Relaxed point defects in LiNbO3 (R-3)

Each is one defect in a periodic cell, named by the atoms that it adds and removes. Nearby atoms may have rearranged, and its site needn't be the most stable one. Unless it was free, the lattice is the bulk crystal's, which may come from another functional.

One interstitial S atom (Li16Nb16O48S, charge +4), loosely relaxed in HSE06:
81
Lattice="-5.209 -9.0223 0 -10.4181 0 0 -5.209 -3.0074 -9.4789" pbc="T T T"
Nb -10.087 -9.026 -9.33
Nb -15.516 -8.99 -9.158
Nb -12.985 -4.545 -9.189
Nb -7.755 -4.597 -9.145
O -14.494 -10.423 -8.398
O -9.247 -10.417 -8.388
O -17.209 -9.254 -8.355
O -9.654 -7.455 -8.389
O -11.93 -5.894 -8.375
O -6.727 -5.949 -8.357
O -14.676 -4.74 -8.377
O -9.494 -4.742 -8.389
O -12.247 -2.962 -8.38
O -7.061 -2.995 -8.428
O -14.882 -7.415 -8.348
O -11.903 -9.323 -8.186
Li -5.139 -3.109 -7.588
Li -7.749 -7.604 -7.468
Li -13.161 -7.111 -7.5
Li -10.498 -3.266 -7.493
Li -10.181 -5.912 -6.937
Li -18.25 -10.573 -6.796
Li -15.689 -6.07 -6.806
S -12.065 -9.663 -6.717
Li -14.305 -10.422 -6.589
O -10.9 -10.485 -6.205
O -11.664 -8.278 -6.106
O -11.239 -4.352 -5.878
O -6.067 -4.282 -5.879
O -16.339 -10.583 -5.794
O -8.783 -8.685 -5.787
O -16.763 -7.557 -5.765
O -13.637 -6.207 -5.848
O -8.524 -5.953 -5.795
O -13.998 -3.231 -5.822
O -8.934 -3.064 -5.84
O -14.222 -8.725 -5.724
Nb -12.883 -4.631 -5.081
Nb -7.821 -4.333 -5.051
Nb -15.881 -9.018 -4.853
Nb -10.219 -8.999 -4.649
Nb -5.087 -3.252 -4.474
Nb -7.805 -7.279 -4.429
Nb -13.229 -7.592 -4.346
Nb -10.44 -2.994 -4.346
O -12.055 -8.947 -3.691
O -12.296 -6.045 -3.701
O -6.852 -3.079 -3.746
O -4.439 -1.513 -3.733
O -9.596 -7.589 -3.564
O -7.103 -5.779 -3.596
O -4.196 -4.559 -3.596
O -9.326 -4.306 -3.592
O -12.149 -3.334 -3.613
O -6.955 -8.765 -3.538
O -9.876 -1.4 -3.52
O -14.828 -7.706 -3.434
Li -5.317 -6.026 -2.694
Li -7.733 -1.538 -2.679
Li -10.451 -5.966 -2.637
Li -2.564 -1.537 -2.61
Li -7.787 -4.553 -1.955
Li -12.922 -4.49 -2.001
Li -15.527 -9.018 -1.855
Li -10.379 -9.052 -1.653
O -8.48 -9.134 -1.156
O -13.608 -9.105 -1.113
O -11.168 -7.348 -1.113
O -13.85 -6.117 -1.113
O -8.708 -6.137 -1.056
O -10.999 -4.626 -1.12
O -5.835 -4.623 -1.116
O -8.647 -2.805 -1.126
O -3.456 -2.816 -1.135
O -11.422 -1.662 -1.116
O -6.19 -1.638 -1.142
O -6.027 -7.3 -1.016
Nb -5.173 -3.019 -0.356
Nb -12.826 -7.599 -0.288
Nb -7.778 -7.631 -0.34
Nb -10.36 -3.013 -0.341

One interstitial S atom (Li16Nb16O48S, charge +3, atomic moments summing to 0.7 μB), loosely relaxed in HSE06:
81
Lattice="-5.209 -9.0223 0 -10.4181 0 0 -5.209 -3.0074 -9.4789" pbc="T T T"
Nb -15.708 -8.992 -9.157
Nb -7.753 -4.439 -9.184
Nb -10.481 -9.119 -9.091
Nb -13.107 -4.448 -9.117
O -9.877 -7.412 -8.497
O -14.672 -10.383 -8.397
O -17.432 -9.187 -8.402
O -12.224 -9.217 -8.362
O -14.993 -7.423 -8.36
O -7.146 -2.868 -8.374
O -12.393 -2.838 -8.413
O -9.468 -10.43 -8.308
O -12.04 -5.757 -8.27
O -6.824 -5.837 -8.333
O -14.8 -4.672 -8.312
O -9.556 -4.568 -8.335
Li -5.307 -3.014 -7.659
Li -13.046 -7.515 -7.464
Li -7.85 -7.511 -7.491
Li -10.466 -2.929 -7.44
Li -18.127 -10.487 -6.859
Li -12.982 -10.536 -6.779
Li -10.426 -6.062 -6.678
Li -15.574 -6.03 -6.738
O -8.488 -6.121 -5.952
O -13.804 -3.101 -5.978
O -16.194 -10.671 -5.869
O -11.069 -10.615 -5.927
O -13.864 -8.819 -5.898
O -8.701 -8.821 -5.914
O -16.631 -7.716 -5.889
O -11.424 -7.65 -5.888
O -13.633 -6.097 -5.863
O -11.118 -4.353 -5.851
O -6.033 -4.309 -5.779
O -8.661 -3.129 -5.771
Nb -15.561 -9.061 -5.108
Nb -10.41 -9.017 -5.084
Nb -7.783 -4.658 -5.086
Nb -12.804 -4.603 -5.067
Nb -4.859 -2.965 -4.796
Nb -7.778 -7.659 -4.471
Nb -12.997 -7.556 -4.462
Nb -10.268 -3.005 -4.407
O -3.956 -4.289 -3.759
O -11.958 -8.929 -3.661
O -14.684 -7.795 -3.658
O -9.502 -7.777 -3.668
O -7.084 -6.056 -3.712
O -12.25 -5.977 -3.667
O -4.465 -1.464 -3.726
O -6.733 -8.965 -3.637
O -9.214 -4.407 -3.611
O -11.972 -3.249 -3.637
O -9.652 -1.416 -3.619
O -6.542 -3.45 -3.287
Li -5.345 -6.634 -2.732
Li -10.431 -6.151 -2.719
Li -2.596 -1.553 -2.722
Li -7.826 -1.294 -2.582
S -5.759 -4.298 -2.295
Li -15.613 -9.233 -2.076
Li -10.406 -9.036 -2.072
Li -12.99 -4.451 -2.046
Li -8.438 -4.454 -1.858
O -11.398 -7.267 -1.164
O -8.98 -6.14 -1.153
O -13.78 -9.068 -1.115
O -8.522 -9.062 -1.115
O -6.172 -7.225 -1.099
O -14.211 -6.105 -1.088
O -11.122 -4.545 -1.11
O -8.795 -2.71 -1.083
O -11.494 -1.59 -1.091
O -6.285 -1.577 -1.078
O -6.571 -4.401 -1.015
O -3.54 -2.755 -1.048
Nb -13.074 -7.48 -0.37
Nb -7.919 -7.46 -0.329
Nb -10.467 -2.998 -0.258
Nb -5.184 -2.746 -0.093

One interstitial S atom (Li16Nb16O48S, charge +2), loosely relaxed in HSE06:
81
Lattice="-5.209 -9.0223 0 -10.4181 0 0 -5.209 -3.0074 -9.4789" pbc="T T T"
Nb -15.688 -8.987 -9.153
Nb -10.489 -9.11 -9.077
Nb -7.826 -4.494 -9.146
Nb -13.085 -4.447 -9.112
O -9.842 -7.419 -8.495
O -14.676 -10.391 -8.386
O -17.419 -9.181 -8.402
O -14.977 -7.423 -8.356
O -9.587 -4.641 -8.391
O -7.175 -2.879 -8.382
O -12.38 -2.837 -8.404
O -9.466 -10.431 -8.307
O -12.214 -9.23 -8.331
O -6.808 -5.85 -8.319
O -12.027 -5.768 -8.307
O -14.782 -4.67 -8.312
Li -5.325 -3.019 -7.657
Li -13.04 -7.503 -7.48
Li -7.86 -7.51 -7.503
Li -10.457 -2.977 -7.471
Li -18.136 -10.499 -6.865
Li -12.994 -10.542 -6.79
Li -15.592 -6.037 -6.769
Li -10.412 -6.017 -6.802
O -13.831 -3.099 -5.963
O -16.192 -10.671 -5.874
O -11.089 -10.62 -5.91
O -13.876 -8.81 -5.889
O -8.725 -8.829 -5.923
O -16.641 -7.715 -5.894
O -11.431 -7.63 -5.899
O -13.639 -6.081 -5.864
O -8.469 -6.11 -5.928
O -11.12 -4.346 -5.857
O -6.029 -4.319 -5.8
O -8.649 -3.138 -5.748
Nb -15.58 -9.063 -5.109
Nb -10.436 -9 -5.095
Nb -12.809 -4.575 -5.075
Nb -7.75 -4.654 -5.042
Nb -4.892 -2.965 -4.747
Nb -7.8 -7.661 -4.478
Nb -13.011 -7.535 -4.46
Nb -10.26 -3.011 -4.402
O -6.749 -8.98 -3.654
O -11.981 -8.917 -3.67
O -14.703 -7.77 -3.66
O -9.524 -7.77 -3.675
O -7.11 -6.085 -3.693
O -12.254 -5.966 -3.672
O -3.939 -4.272 -3.741
O -4.483 -1.446 -3.72
O -9.227 -4.406 -3.584
O -11.968 -3.238 -3.641
O -9.651 -1.411 -3.621
O -6.538 -3.488 -3.314
Li -5.351 -6.574 -2.713
Li -10.429 -6.125 -2.702
Li -2.602 -1.549 -2.673
Li -7.822 -1.319 -2.583
S -5.676 -4.295 -2.246
Li -15.618 -9.202 -2.061
Li -10.41 -9.008 -2.073
Li -12.981 -4.405 -2.03
Li -8.364 -4.471 -1.834
O -11.394 -7.268 -1.171
O -13.778 -9.056 -1.11
O -8.536 -9.07 -1.128
O -6.168 -7.244 -1.087
O -8.972 -6.155 -1.132
O -14.197 -6.105 -1.083
O -11.115 -4.534 -1.103
O -8.779 -2.705 -1.084
O -3.454 -2.731 -1.06
O -11.471 -1.571 -1.073
O -6.289 -1.55 -1.105
O -6.561 -4.419 -0.923
Nb -13.065 -7.471 -0.365
Nb -7.909 -7.506 -0.32
Nb -10.468 -2.965 -0.273
Nb -5.239 -2.859 -0.281

One interstitial S atom (Li16Nb16O48S, charge +1, atomic moments summing to 0.8 μB), loosely relaxed in HSE06:
81
Lattice="-5.209 -9.0223 0 -10.4181 0 0 -5.209 -3.0074 -9.4789" pbc="T T T"
Nb -15.624 -8.993 -9.153
Nb -13 -4.502 -9.144
Nb -7.75 -4.499 -9.148
Nb -10.398 -9.145 -9.022
O -9.733 -7.454 -8.459
O -14.6 -10.391 -8.367
O -17.326 -9.211 -8.369
O -14.916 -7.427 -8.367
O -9.508 -4.679 -8.384
O -12.315 -2.9 -8.381
O -7.117 -2.898 -8.358
O -9.373 -10.474 -8.262
O -12.129 -9.259 -8.274
O -6.741 -5.876 -8.344
O -11.948 -5.811 -8.309
O -14.701 -4.711 -8.346
Li -12.997 -7.504 -7.453
Li -7.799 -7.484 -7.5
Li -5.179 -3.049 -7.462
Li -10.406 -2.987 -7.43
Li -18.219 -10.506 -6.794
Li -13.026 -10.507 -6.784
Li -15.606 -5.997 -6.77
Li -10.438 -5.953 -6.771
O -16.29 -10.58 -5.861
O -11.088 -10.558 -5.899
O -13.913 -8.771 -5.872
O -8.737 -8.792 -5.901
O -16.656 -7.633 -5.89
O -11.46 -7.571 -5.886
O -8.503 -6.073 -5.932
O -11.276 -4.264 -5.876
O -6.081 -4.315 -5.873
O -14.035 -3.085 -5.924
O -8.819 -3.112 -5.867
O -13.7 -6.043 -5.848
Nb -15.613 -9 -5.091
Nb -10.459 -8.945 -5.084
Nb -7.799 -4.52 -5.108
Nb -12.992 -4.444 -5.105
Nb -7.853 -7.538 -4.507
Nb -5.197 -2.891 -4.527
Nb -13.034 -7.446 -4.432
Nb -10.377 -2.979 -4.43
O -11.999 -8.853 -3.669
O -9.553 -7.699 -3.669
O -7.211 -5.95 -3.684
O -4.068 -4.219 -3.685
O -6.906 -3.14 -3.704
O -4.532 -1.361 -3.663
O -6.757 -8.806 -3.622
O -14.719 -7.727 -3.629
O -12.336 -5.883 -3.637
O -9.37 -4.378 -3.642
O -12.086 -3.163 -3.65
O -9.713 -1.395 -3.636
Li -5.646 -6.743 -2.805
Li -10.447 -6.033 -2.733
Li -7.777 -1.467 -2.733
Li -2.61 -1.494 -2.677
Li -10.374 -8.976 -2.064
S -5.4 -4.504 -2.094
Li -12.896 -4.42 -2.059
Li -15.506 -9.209 -2.027
Li -8.171 -4.504 -2.013
O -13.684 -9.097 -1.116
O -8.467 -9.057 -1.114
O -11.301 -7.292 -1.143
O -8.871 -6.142 -1.115
O -11.072 -4.559 -1.109
O -8.696 -2.765 -1.114
O -3.38 -2.699 -1.087
O -11.39 -1.577 -1.079
O -6.202 -1.613 -1.108
O -6.077 -7.275 -1.034
O -14.063 -6.144 -0.992
O -6.413 -4.528 -0.834
Nb -12.973 -7.528 -0.324
Nb -7.84 -7.501 -0.286
Nb -10.387 -2.987 -0.298
Nb -5.142 -2.91 -0.27

One interstitial S atom (Li16Nb16O48S), loosely relaxed in HSE06:
81
Lattice="-5.209 -9.0223 0 -10.4181 0 0 -5.209 -3.0074 -9.4789" pbc="T T T"
Nb -10.375 -9.11 -9.101
Nb -15.609 -8.984 -9.148
Nb -13.003 -4.526 -9.136
Nb -7.78 -4.482 -9.142
O -9.705 -7.435 -8.504
O -14.574 -10.373 -8.362
O -17.303 -9.222 -8.351
O -14.914 -7.419 -8.358
O -9.518 -4.678 -8.396
O -7.107 -2.879 -8.364
O -9.393 -10.437 -8.27
O -12.093 -9.237 -8.311
O -6.752 -5.852 -8.332
O -11.945 -5.847 -8.333
O -14.704 -4.714 -8.324
O -12.336 -2.928 -8.335
Li -12.977 -7.52 -7.462
Li -7.804 -7.476 -7.483
Li -10.406 -3 -7.43
Li -5.181 -2.995 -7.359
Li -18.249 -10.519 -6.764
Li -13.018 -10.52 -6.775
Li -15.596 -5.995 -6.752
Li -10.441 -5.964 -6.789
O -16.3 -10.559 -5.87
O -13.913 -8.78 -5.881
O -8.745 -8.832 -5.884
O -16.663 -7.614 -5.894
O -11.445 -7.639 -5.886
O -13.68 -6.055 -5.87
O -8.526 -6.09 -5.921
O -11.279 -4.254 -5.895
O -14.077 -3.082 -5.858
O -8.87 -3.149 -5.941
O -11.132 -10.638 -5.827
O -6.052 -4.367 -5.745
Nb -15.618 -8.976 -5.098
Nb -10.467 -9.048 -5.079
Nb -7.843 -4.494 -5.095
Nb -12.999 -4.441 -5.132
Nb -7.884 -7.526 -4.5
Nb -10.388 -2.959 -4.453
Nb -12.999 -7.458 -4.443
Nb -5.268 -3.014 -4.325
O -7.129 -3.032 -3.801
O -12 -8.87 -3.651
O -12.267 -5.912 -3.673
O -7.247 -5.946 -3.667
O -9.406 -4.385 -3.662
O -12.071 -3.138 -3.662
O -6.761 -8.798 -3.635
O -14.706 -7.709 -3.649
O -9.559 -7.738 -3.65
O -3.92 -4.277 -3.642
O -9.728 -1.376 -3.646
O -4.552 -1.418 -3.623
Li -5.627 -6.678 -2.835
Li -7.821 -1.451 -2.753
Li -10.432 -6.051 -2.741
Li -2.599 -1.492 -2.685
S -5.285 -4.445 -2.211
Li -10.378 -8.974 -2.06
Li -12.909 -4.445 -2.052
Li -15.509 -9.184 -2.039
Li -8.123 -4.461 -2.021
O -13.684 -9.106 -1.099
O -8.465 -9.035 -1.111
O -11.269 -7.313 -1.121
O -6.069 -7.261 -1.08
O -8.862 -6.125 -1.112
O -11.086 -4.551 -1.092
O -8.717 -2.751 -1.107
O -3.354 -2.663 -1.105
O -11.382 -1.556 -1.074
O -6.2 -1.573 -1.094
O -13.984 -6.182 -0.992
O -6.423 -4.452 -0.935
Nb -12.941 -7.557 -0.297
Nb -7.818 -7.481 -0.293
Nb -10.408 -2.969 -0.287
Nb -5.147 -2.934 -0.345

One interstitial S atom (Li16Nb16O48S, charge -1, atomic moments summing to 0.9 μB), loosely relaxed in HSE06:
81
Lattice="-5.209 -9.0223 0 -10.4181 0 0 -5.209 -3.0074 -9.4789" pbc="T T T"
Nb -15.616 -8.98 -9.153
Nb -12.916 -4.552 -9.191
Nb -10.359 -9.045 -9.14
Nb -7.788 -4.47 -9.129
O -14.572 -10.365 -8.364
O -9.686 -7.463 -8.361
O -14.907 -7.426 -8.352
O -14.677 -4.72 -8.366
O -9.492 -4.636 -8.364
O -7.087 -2.857 -8.372
O -9.402 -10.406 -8.302
O -17.302 -9.215 -8.336
O -12.086 -9.218 -8.346
O -11.935 -5.88 -8.309
O -6.743 -5.832 -8.308
O -12.343 -2.932 -8.337
Li -12.974 -7.523 -7.473
Li -7.778 -7.464 -7.476
Li -10.406 -2.991 -7.446
Li -5.159 -2.996 -7.398
Li -18.256 -10.508 -6.781
Li -13.007 -10.509 -6.804
Li -15.594 -5.983 -6.783
Li -10.424 -5.973 -6.802
O -16.303 -10.552 -5.87
O -8.744 -8.851 -5.861
O -13.914 -8.778 -5.883
O -16.667 -7.604 -5.891
O -11.45 -7.649 -5.877
O -13.683 -6.051 -5.868
O -8.529 -6.094 -5.904
O -11.274 -4.246 -5.895
O -14.082 -3.072 -5.86
O -8.868 -3.14 -5.94
O -11.146 -10.639 -5.826
O -6.048 -4.373 -5.737
Nb -10.473 -9.065 -5.075
Nb -15.621 -8.965 -5.101
Nb -7.84 -4.486 -5.09
Nb -13.003 -4.432 -5.143
Nb -7.901 -7.526 -4.492
Nb -10.386 -2.954 -4.452
Nb -12.994 -7.455 -4.443
Nb -5.261 -3.043 -4.301
O -7.142 -3.042 -3.805
O -12.007 -8.875 -3.65
O -14.71 -7.698 -3.661
O -12.252 -5.912 -3.682
O -7.262 -5.946 -3.661
O -9.418 -4.389 -3.669
O -12.069 -3.126 -3.668
O -9.724 -1.368 -3.653
O -6.765 -8.801 -3.641
O -9.566 -7.741 -3.638
O -3.889 -4.289 -3.646
O -4.558 -1.425 -3.617
Li -5.624 -6.672 -2.839
Li -10.437 -6.055 -2.722
Li -7.797 -1.465 -2.715
Li -2.601 -1.494 -2.652
S -5.323 -4.457 -2.217
Li -15.518 -9.169 -2.026
Li -10.416 -9.026 -2.021
Li -8.146 -4.476 -2.029
Li -12.911 -4.442 -2.031
O -13.717 -9.073 -1.113
O -8.472 -9.042 -1.106
O -11.287 -7.32 -1.109
O -6.078 -7.286 -1.115
O -8.875 -6.136 -1.127
O -11.086 -4.544 -1.075
O -8.728 -2.765 -1.138
O -3.327 -2.684 -1.081
O -6.285 -1.579 -1.119
O -11.373 -1.547 -1.083
O -13.968 -6.153 -1.001
O -6.473 -4.48 -0.988
Nb -12.968 -7.563 -0.288
Nb -7.802 -7.476 -0.308
Nb -5.103 -3.01 -0.31
Nb -10.393 -2.937 -0.275

One interstitial S atom (Li16Nb16O48S, charge -2), relaxed in HSE06:
81
Lattice="-5.209 -9.0223 0 -10.4181 0 0 -5.209 -3.0074 -9.4789" pbc="T T T"
O -11.912 -7.488 -9.353
Nb -10.507 -8.893 -9.28
Nb -15.595 -9.032 -9.187
Nb -7.911 -4.617 -9.205
Nb -13.1 -4.333 -9.117
O -9.576 -7.385 -8.499
O -7.087 -3.064 -8.455
O -14.633 -10.447 -8.384
O -9.422 -10.236 -8.385
O -17.331 -9.121 -8.418
O -14.897 -7.453 -8.405
O -6.788 -5.946 -8.41
O -14.817 -4.659 -8.353
O -12.052 -9.616 -8.272
O -9.558 -4.654 -8.31
O -12.46 -2.74 -8.312
O -12.008 -5.478 -8.121
Li -12.931 -7.482 -7.649
Li -7.828 -7.525 -7.527
Li -5.263 -2.875 -7.485
Li -10.412 -3.002 -7.404
Li -18.268 -10.522 -6.81
Li -15.6 -6.03 -6.808
Li -12.966 -10.568 -6.747
Li -10.34 -5.949 -6.709
O -11.377 -7.762 -5.953
O -13.641 -6.181 -5.957
O -11.013 -10.712 -5.88
O -16.298 -10.626 -5.868
O -13.877 -8.911 -5.903
O -8.655 -8.878 -5.893
O -16.605 -7.666 -5.898
O -8.499 -6.118 -5.911
O -14.004 -3.159 -5.886
O -8.855 -3.177 -5.938
O -6.01 -4.436 -5.774
O -11.197 -4.319 -5.837
Nb -12.988 -4.572 -5.195
Nb -15.589 -9.052 -5.108
Nb -10.368 -9.142 -5.115
Nb -7.796 -4.507 -5.108
Nb -12.928 -7.583 -4.52
Nb -7.802 -7.547 -4.483
Nb -10.397 -3.04 -4.42
Nb -5.157 -3.142 -4.325
O -7.057 -2.974 -3.955
O -12.161 -6.047 -3.788
O -11.927 -8.969 -3.689
O -6.734 -8.899 -3.659
O -14.643 -7.758 -3.698
O -9.493 -7.786 -3.667
O -7.129 -5.977 -3.735
O -14.313 -4.568 -3.748
O -12.089 -3.226 -3.655
O -4.446 -1.521 -3.671
O -9.713 -1.429 -3.65
O -9.331 -4.401 -3.634
Li -5.103 -6.314 -2.794
Li -10.407 -6.072 -2.73
Li -7.795 -1.544 -2.748
Li -2.614 -1.49 -2.687
Li -15.615 -9.145 -2.114
Li -13.144 -4.377 -2.071
S -5.825 -4.136 -2.127
Li -10.435 -8.992 -1.995
Li -8.094 -4.498 -1.683
O -6.141 -7.204 -1.217
O -14.095 -6.064 -1.18
O -11.029 -4.57 -1.164
O -11.458 -1.662 -1.186
O -8.491 -9.129 -1.122
O -13.792 -8.977 -1.092
O -11.352 -7.278 -1.133
O -8.855 -6.209 -1.111
O -8.715 -2.697 -1.082
O -3.583 -2.743 -1.095
O -6.296 -1.418 -0.973
Nb -7.766 -7.579 -0.276
Nb -13.08 -7.393 -0.316
Nb -10.438 -2.979 -0.324
Nb -5.408 -2.942 -0.163
